Relaxed surfaces of SSn4Ca24O31 (P4mm)

Miller indices refer to the conventional cell with roughly a = 9.6 Å, c = 9.5 Å. A slab's termination, or an adsorbate's site, needn't be the most stable one. Unless it was free, the lattice is the bulk crystal's, which may come from another functional.

A (100) slab (48 Ca, 62 O, 2 S and 8 Sn atoms), relaxed in r2SCAN with the first 60 atoms held:
120
Lattice="9.4771 0 0 0 9.6219 0 0 0 32.1578" pbc="T T F"
O 4.755 0 12.29
O 9.472 4.811 12.323
Ca 2.311 0 12.43
Ca 7.116 0 12.615
O 2.346 2.445 12.581
O 7.101 2.402 12.624
Ca 9.468 2.42 12.605
Ca 2.396 4.811 12.568
Ca 7.083 4.811 12.613
O 2.346 7.177 12.581
O 7.101 7.22 12.624
Ca 9.468 7.201 12.605
Ca 4.714 2.36 12.666
Ca 4.714 7.262 12.666
O 0.004 0 12.92
O 4.738 4.811 12.916
Sn 0.003 0 15.026
S 2.651 0 15.026
O 7.391 0 15.026
O 0.004 2.106 15.026
Ca 7.116 2.411 15.026
Ca 2.311 2.595 15.026
O 4.755 2.736 15.026
O 2.652 4.811 15.026
Sn 4.777 4.811 15.026
O 6.877 4.811 15.026
O 4.755 6.886 15.026
Ca 2.311 7.026 15.026
Ca 7.116 7.211 15.026
O 0.004 7.516 15.026
O 0.004 0 17.132
O 4.738 4.811 17.135
Ca 7.116 0 17.436
Ca 4.714 2.36 17.385
O 7.101 2.402 17.427
Ca 9.468 2.42 17.446
Ca 7.083 4.811 17.439
O 7.101 7.22 17.427
Ca 9.468 7.201 17.446
Ca 4.714 7.262 17.385
O 2.346 2.445 17.471
Ca 2.396 4.811 17.484
O 2.346 7.177 17.471
Ca 2.311 0 17.621
O 9.472 4.811 17.729
O 4.755 0 17.762
O 2.652 0 19.837
Sn 4.777 0 19.837
O 6.877 0 19.837
O 4.738 2.109 19.837
Ca 7.083 2.413 19.837
Ca 2.396 2.458 19.837
O 9.472 2.703 19.837
O 2.097 4.811 19.837
O 7.369 4.811 19.837
Sn 9.463 4.811 19.837
O 9.472 6.919 19.837
Ca 2.396 7.164 19.837
Ca 7.083 7.209 19.837
O 4.738 7.512 19.837
O 0.008 0 7.642
O 4.742 4.811 7.644
Ca 2.306 0 7.882
Ca 7.192 0 7.916
Ca 0 2.327 7.914
O 2.374 2.412 7.912
O 7.112 2.408 7.939
Ca 4.748 2.482 7.9
Ca 2.441 4.811 7.885
Ca 7.039 4.811 7.92
Ca 4.748 7.14 7.9
O 2.374 7.21 7.912
O 7.112 7.214 7.939
Ca 0 7.295 7.914
O 4.758 0 8.051
O 9.474 4.811 8.069
O 2.653 0 10.164
Sn 4.758 0 10.184
O 6.855 0 10.221
O 4.74 2.103 10.219
Ca 2.387 2.433 10.212
Ca 7.095 2.409 10.247
O 0 2.706 10.226
O 2.095 4.811 10.202
O 7.38 4.811 10.231
Sn 9.474 4.811 10.202
O 0 6.916 10.226
Ca 2.387 7.189 10.212
Ca 7.095 7.212 10.247
O 4.74 7.519 10.219
O 4.756 0 21.933
O 0.013 4.811 21.93
Ca 2.399 0 22.187
Ca 7.12 0 22.223
Ca 0.001 2.405 22.208
Ca 4.737 2.38 22.238
Ca 2.379 4.811 22.169
Ca 7.132 4.811 22.204
Ca 0.001 7.217 22.208
Ca 4.737 7.242 22.238
O 2.369 2.411 22.262
O 7.103 2.395 22.253
O 4.749 4.811 22.317
O 2.369 7.211 22.262
O 7.103 7.227 22.253
O 0.067 0 22.425
Sn 4.782 4.811 24.371
Sn 9.444 0 24.489
O 9.441 2.08 24.511
O 2.71 4.811 24.517
O 6.82 4.811 24.533
O 9.441 7.542 24.511
O 7.426 0 24.582
O 4.741 2.8 24.557
O 4.741 6.822 24.557
Ca 7.112 2.418 24.672
Ca 2.294 2.627 24.7
Ca 2.294 6.995 24.7
Ca 7.112 7.204 24.672
S 2.293 0 25.299

A (001) slab (48 Ca, 62 O, 2 S and 8 Sn atoms), relaxed in r2SCAN with the first 60 atoms held:
120
Lattice="9.6219 0 0 0 9.6219 0 0 0 31.8808" pbc="T T F"
O 4.811 0 12.289
O 0 4.811 12.289
Ca 2.411 0 12.528
Ca 7.211 0 12.528
Ca 0 2.411 12.528
O 2.402 2.402 12.513
Ca 4.811 2.413 12.495
O 7.22 2.402 12.513
Ca 2.413 4.811 12.495
Ca 7.209 4.811 12.495
Ca 0 7.211 12.528
O 2.402 7.22 12.513
Ca 4.811 7.209 12.495
O 7.22 7.22 12.513
O 0 0 12.804
O 4.811 4.811 12.781
Sn 0 0 14.893
O 2.106 0 14.894
O 7.516 0 14.894
O 0 2.106 14.894
Ca 2.42 2.42 14.88
Ca 7.201 2.42 14.88
O 4.811 2.703 14.885
O 2.703 4.811 14.885
Sn 4.811 4.811 14.875
O 6.919 4.811 14.885
O 4.811 6.919 14.885
Ca 2.42 7.201 14.88
Ca 7.201 7.201 14.88
O 0 7.516 14.894
O 4.811 4.811 16.987
Ca 2.595 0 17.201
Ca 7.026 0 17.201
O 2.445 2.445 17.235
O 7.177 2.445 17.235
Ca 0 2.595 17.201
Ca 0 7.026 17.201
O 2.445 7.177 17.235
O 7.177 7.177 17.235
Ca 4.811 2.458 17.286
Ca 2.458 4.811 17.286
Ca 7.164 4.811 17.286
Ca 4.811 7.164 17.286
S 0 0 17.541
O 4.811 0 17.541
O 0 4.811 17.541
O 2.736 0 19.645
O 6.886 0 19.645
O 4.811 2.109 19.628
Ca 2.36 2.36 19.604
Ca 7.262 2.36 19.604
O 0 2.736 19.645
O 2.109 4.811 19.628
O 7.512 4.811 19.628
O 0 6.886 19.645
Ca 2.36 7.262 19.604
Ca 7.262 7.262 19.604
O 4.811 7.512 19.628
Sn 4.811 0 19.666
Sn 0 4.811 19.666
S 0 0 6.673
O 4.811 4.811 7.645
Ca 2.499 0 7.765
Ca 7.123 0 7.765
Ca 0 2.499 7.765
Ca 0 7.123 7.765
O 2.435 2.435 7.89
O 7.187 2.435 7.89
Ca 4.811 2.518 7.87
Ca 2.518 4.811 7.87
Ca 7.104 4.811 7.87
Ca 4.811 7.104 7.87
O 2.435 7.187 7.89
O 7.187 7.187 7.89
O 4.811 0 7.993
O 0 4.811 7.993
O 2.709 0 10.131
O 6.913 0 10.131
O 0 2.709 10.131
O 0 6.913 10.131
Sn 4.811 0 10.156
O 4.811 2.093 10.156
Ca 2.381 2.381 10.154
Ca 7.241 2.381 10.154
Sn 0 4.811 10.156
O 2.093 4.811 10.156
O 7.529 4.811 10.156
Ca 2.381 7.241 10.154
Ca 7.241 7.241 10.154
O 4.811 7.529 10.156
O 4.811 0 21.757
O 0 4.811 21.757
Ca 2.42 0 22.011
Ca 7.202 0 22.011
Ca 0 2.42 22.011
O 2.402 2.402 22.036
Ca 4.811 2.404 21.977
O 7.22 2.402 22.036
Ca 2.404 4.811 21.977
Ca 7.218 4.811 21.977
Ca 0 7.202 22.011
O 2.402 7.22 22.036
Ca 4.811 7.218 21.977
O 7.22 7.22 22.036
O 0 0 22.112
O 4.811 4.811 22.101
Sn 0 0 24.169
Sn 4.811 4.811 24.156
O 2.045 0 24.333
O 7.577 0 24.333
O 0 2.045 24.333
O 4.811 2.767 24.318
O 2.767 4.811 24.318
O 6.855 4.811 24.318
O 4.811 6.855 24.318
O 0 7.577 24.333
Ca 2.409 2.409 24.425
Ca 7.212 2.409 24.425
Ca 2.409 7.212 24.425
Ca 7.212 7.212 24.425
